Relaxed structures from a DFT study of AlCl4 adsorbed on Al/Ni-terminated NiAl(110)

They can include metastable forms and reference structures, such as a clean host or a free molecule. Learned potentials proposed many of the starting structures, and made any amorphous part.

A slab (Al33Cl4Ni32), relaxed in rev-vdW-DF2 with the first 32 atoms held:
69
Lattice="9.9787 0 0 -3.3262 9.408 0 0 0 25" pbc="T T F"
Ni 0 0 6
Al 2.495 0 6
Ni 4.989 0 6
Al 7.484 0 6
Al -0.832 2.352 6
Ni 1.663 2.352 6
Al 4.158 2.352 6
Ni 6.652 2.352 6
Ni -1.663 4.704 6
Al 0.832 4.704 6
Ni 3.326 4.704 6
Al 5.821 4.704 6
Al -2.495 7.056 6
Ni 0 7.056 6
Al 2.495 7.056 6
Ni 4.989 7.056 6
Al 0.832 1.176 8.037
Ni 3.326 1.176 8.037
Al 5.821 1.176 8.037
Ni 8.316 1.176 8.037
Ni 0 3.528 8.037
Al 2.495 3.528 8.037
Ni 4.989 3.528 8.037
Al 7.484 3.528 8.037
Al -0.832 5.88 8.037
Ni 1.663 5.88 8.037
Al 4.158 5.88 8.037
Ni 6.653 5.88 8.037
Ni -1.663 8.232 8.037
Al 0.832 8.232 8.037
Ni 3.326 8.232 8.037
Al 5.821 8.232 8.037
Ni -0.002 0.006 10.046
Ni 1.665 2.359 10.008
Ni -1.658 4.705 10.021
Al 0.833 4.703 10.034
Ni 3.32 4.7 10.008
Al 5.828 4.702 10.032
Al -2.491 7.053 10.044
Ni 0.001 7.051 10.021
Ni 4.983 7.056 10.046
Al -0.827 9.402 10.032
Ni 5.007 0.007 10.073
Al 4.161 2.35 10.05
Ni 6.652 2.333 10.073
Al 9.138 2.338 10.079
Al 2.504 7.069 10.079
Al 4.162 9.405 10.121
Ni 3.33 1.152 11.947
Ni 5.013 3.533 11.947
Ni 0.031 3.55 11.958
Ni 1.652 5.843 11.958
Ni 6.656 5.872 11.965
Ni -1.655 8.231 11.965
Al 0.888 1.186 12.113
Ni 8.349 1.177 12.087
Al 7.503 3.559 12.133
Al 4.167 5.824 12.113
Al 0.809 8.204 12.133
Ni 3.337 8.201 12.087
Al 5.865 8.201 12.112
Al 2.516 3.513 12.159
Al -0.833 5.881 12.172
Al 5.806 1.187 12.257
Cl 8.835 1.202 14.684
Cl 3.474 7.734 14.682
Cl 5.408 1.469 14.772
Al 7.076 0.287 15.597
Cl 7.113 0.261 17.688

A slab (Al33Cl4Ni32), relaxed in rev-vdW-DF2 with the first 32 atoms held:
69
Lattice="9.9787 0 0 -3.3262 9.408 0 0 0 25" pbc="T T F"
Ni 0 0 6
Al 2.495 0 6
Ni 4.989 0 6
Al 7.484 0 6
Al -0.832 2.352 6
Ni 1.663 2.352 6
Al 4.158 2.352 6
Ni 6.652 2.352 6
Ni -1.663 4.704 6
Al 0.832 4.704 6
Ni 3.326 4.704 6
Al 5.821 4.704 6
Al -2.495 7.056 6
Ni 0 7.056 6
Al 2.495 7.056 6
Ni 4.989 7.056 6
Al 0.832 1.176 8.037
Ni 3.326 1.176 8.037
Al 5.821 1.176 8.037
Ni 8.316 1.176 8.037
Ni 0 3.528 8.037
Al 2.495 3.528 8.037
Ni 4.989 3.528 8.037
Al 7.484 3.528 8.037
Al -0.832 5.88 8.037
Ni 1.663 5.88 8.037
Al 4.158 5.88 8.037
Ni 6.653 5.88 8.037
Ni -1.663 8.232 8.037
Al 0.832 8.232 8.037
Ni 3.326 8.232 8.037
Al 5.821 8.232 8.037
Al 4.158 2.353 10.044
Ni 6.653 2.352 10.038
Ni -1.661 4.711 10.014
Al 0.835 4.707 10.044
Ni 3.329 4.702 10.018
Al 5.82 4.704 10.044
Ni 0.003 7.054 10.023
Al 2.493 7.052 10.044
Ni 1.657 9.403 10.014
Al 2.493 0 10.052
Al 7.484 0.001 10.058
Ni 1.651 2.338 10.057
Al -0.832 2.352 10.058
Al -2.495 7.057 10.052
Ni 4.999 7.072 10.057
Ni -3.325 9.407 10.075
Ni 3.328 1.183 11.955
Ni 8.309 1.181 11.969
Ni 0.007 3.549 11.952
Ni 4.997 3.522 11.965
Ni 1.657 5.884 11.97
Ni 6.647 5.876 11.955
Ni -1.67 8.237 11.957
Ni 3.309 8.219 11.952
Al 2.507 3.542 12.144
Al 4.149 5.864 12.144
Al 5.805 1.163 12.151
Al 7.491 3.547 12.151
Al -0.839 5.887 12.163
Al 0.822 8.236 12.163
Al 0.835 1.189 12.301
Al 5.81 8.224 12.3
Cl 1.007 1.411 14.808
Cl 5.664 7.987 14.807
Cl 7.465 1.772 15.097
Al 9.141 0.592 15.733
Cl 9.4 0.409 17.802

A slab (Al33Cl4Ni32), relaxed in rev-vdW-DF2 with the first 32 atoms held:
69
Lattice="9.9787 0 0 -3.3262 9.408 0 0 0 25" pbc="T T F"
Ni 0 0 6
Al 2.495 0 6
Ni 4.989 0 6
Al 7.484 0 6
Al -0.832 2.352 6
Ni 1.663 2.352 6
Al 4.158 2.352 6
Ni 6.652 2.352 6
Ni -1.663 4.704 6
Al 0.832 4.704 6
Ni 3.326 4.704 6
Al 5.821 4.704 6
Al -2.495 7.056 6
Ni 0 7.056 6
Al 2.495 7.056 6
Ni 4.989 7.056 6
Al 0.832 1.176 8.037
Ni 3.326 1.176 8.037
Al 5.821 1.176 8.037
Ni 8.316 1.176 8.037
Ni 0 3.528 8.037
Al 2.495 3.528 8.037
Ni 4.989 3.528 8.037
Al 7.484 3.528 8.037
Al -0.832 5.88 8.037
Ni 1.663 5.88 8.037
Al 4.158 5.88 8.037
Ni 6.653 5.88 8.037
Ni -1.663 8.232 8.037
Al 0.832 8.232 8.037
Ni 3.326 8.232 8.037
Al 5.821 8.232 8.037
Al -0.831 2.352 10.043
Ni 1.664 2.351 10.038
Ni -1.66 4.702 10.018
Al 0.832 4.703 10.043
Ni 3.33 4.71 10.013
Al 5.825 4.706 10.044
Ni 4.993 7.053 10.023
Al 7.483 7.051 10.044
Ni 6.648 9.403 10.014
Al 2.495 0 10.058
Al 7.484 -0.001 10.051
Ni 6.641 2.337 10.057
Al 4.157 2.352 10.058
Ni 0.01 7.071 10.057
Al 2.495 7.057 10.052
Ni 1.666 9.406 10.076
Ni 3.321 1.18 11.97
Ni 8.319 1.182 11.955
Ni 0.009 3.522 11.964
Ni 4.997 3.547 11.952
Ni 1.658 5.875 11.954
Ni 6.647 5.884 11.97
Ni -1.679 8.219 11.952
Ni 3.321 8.236 11.956
Al 7.498 3.542 12.144
Al -0.84 5.863 12.144
Al 0.817 1.163 12.151
Al 2.503 3.546 12.151
Al 4.152 5.886 12.162
Al 5.813 8.236 12.163
Al 5.826 1.188 12.299
Al 0.822 8.223 12.299
Cl 6.01 1.402 14.806
Cl 0.688 7.979 14.806
Cl 2.49 1.763 15.095
Al 4.166 0.583 15.732
Cl 4.423 0.402 17.802

A slab (Al33Cl4Ni32), relaxed in rev-vdW-DF2 with the first 32 atoms held:
69
Lattice="9.9787 0 0 -3.3262 9.408 0 0 0 25" pbc="T T F"
Ni 0 0 6
Al 2.495 0 6
Ni 4.989 0 6
Al 7.484 0 6
Al -0.832 2.352 6
Ni 1.663 2.352 6
Al 4.158 2.352 6
Ni 6.652 2.352 6
Ni -1.663 4.704 6
Al 0.832 4.704 6
Ni 3.326 4.704 6
Al 5.821 4.704 6
Al -2.495 7.056 6
Ni 0 7.056 6
Al 2.495 7.056 6
Ni 4.989 7.056 6
Al 0.832 1.176 8.037
Ni 3.326 1.176 8.037
Al 5.821 1.176 8.037
Ni 8.316 1.176 8.037
Ni 0 3.528 8.037
Al 2.495 3.528 8.037
Ni 4.989 3.528 8.037
Al 7.484 3.528 8.037
Al -0.832 5.88 8.037
Ni 1.663 5.88 8.037
Al 4.158 5.88 8.037
Ni 6.653 5.88 8.037
Ni -1.663 8.232 8.037
Al 0.832 8.232 8.037
Ni 3.326 8.232 8.037
Al 5.821 8.232 8.037
Ni 0.005 0.005 10.013
Al -0.83 2.356 10.044
Ni 1.66 2.354 10.023
Al 0.828 4.701 10.044
Ni 3.324 4.697 10.014
Al 5.821 4.704 10.043
Ni 8.313 4.706 10.018
Al -2.495 7.056 10.043
Ni 4.989 7.056 10.039
Al 2.496 0 10.051
Ni 4.988 0.001 10.075
Ni 6.643 2.336 10.057
Al 4.158 2.351 10.051
Ni 0.012 7.07 10.057
Al 2.496 7.056 10.058
Al 4.158 9.407 10.058
Ni 3.333 1.171 11.956
Ni 8.333 1.189 11.952
Ni 0.006 3.524 11.97
Ni 4.995 3.532 11.955
Ni 1.657 5.86 11.952
Ni 6.645 5.886 11.964
Ni -1.665 8.225 11.955
Ni 3.333 8.227 11.971
Al 7.494 3.545 12.144
Al -0.844 5.866 12.144
Al 0.841 1.172 12.163
Al 2.502 3.521 12.163
Al 4.151 5.86 12.15
Al 5.837 8.245 12.15
Al 5.832 1.184 12.299
Al 0.828 8.219 12.299
Cl 5.973 1.426 14.807
Cl 0.645 8.006 14.807
Cl 4.165 7.639 15.086
Al 2.493 8.821 15.73
Cl 2.245 8.998 17.801

A slab (Al33Cl4Ni32), relaxed in rev-vdW-DF2 with the first 32 atoms held:
69
Lattice="9.9787 0 0 -3.3262 9.408 0 0 0 25" pbc="T T F"
Ni 0 0 6
Al 2.495 0 6
Ni 4.989 0 6
Al 7.484 0 6
Al -0.832 2.352 6
Ni 1.663 2.352 6
Al 4.158 2.352 6
Ni 6.652 2.352 6
Ni -1.663 4.704 6
Al 0.832 4.704 6
Ni 3.326 4.704 6
Al 5.821 4.704 6
Al -2.495 7.056 6
Ni 0 7.056 6
Al 2.495 7.056 6
Ni 4.989 7.056 6
Al 0.832 1.176 8.037
Ni 3.326 1.176 8.037
Al 5.821 1.176 8.037
Ni 8.316 1.176 8.037
Ni 0 3.528 8.037
Al 2.495 3.528 8.037
Ni 4.989 3.528 8.037
Al 7.484 3.528 8.037
Al -0.832 5.88 8.037
Ni 1.663 5.88 8.037
Al 4.158 5.88 8.037
Ni 6.653 5.88 8.037
Ni -1.663 8.232 8.037
Al 0.832 8.232 8.037
Ni 3.326 8.232 8.037
Al 5.821 8.232 8.037
Al 2.494 0 10.043
Ni 4.99 -0.001 10.039
Al -0.828 2.355 10.044
Ni 1.665 2.35 10.018
Al 4.157 2.352 10.043
Ni 6.655 2.359 10.013
Ni -1.66 4.702 10.023
Al 0.83 4.7 10.044
Ni -0.006 7.051 10.014
Al 7.483 0 10.058
Ni 3.336 4.72 10.057
Al 5.821 4.705 10.052
Al 2.494 7.057 10.058
Ni 4.991 7.055 10.075
Al 7.483 7.056 10.051
Ni 6.64 9.394 10.057
Ni 3.334 1.171 11.964
Ni 8.322 1.196 11.952
Ni -0.006 3.532 11.97
Ni 4.983 3.524 11.955
Ni 1.646 5.867 11.952
Ni 6.646 5.885 11.956
Ni -1.662 8.239 11.955
Ni 3.319 8.237 11.97
Al 0.844 1.19 12.144
Al 2.485 3.511 12.144
Al 5.827 1.196 12.15
Al 7.477 3.535 12.163
Al -0.841 5.884 12.163
Al 0.815 8.219 12.151
Al 4.147 5.872 12.299
Al 5.824 8.245 12.3
Cl 4.002 5.631 14.806
Cl 5.997 8.461 14.808
Cl 2.475 8.825 15.085
Al 4.149 7.645 15.729
Cl 4.397 7.469 17.799
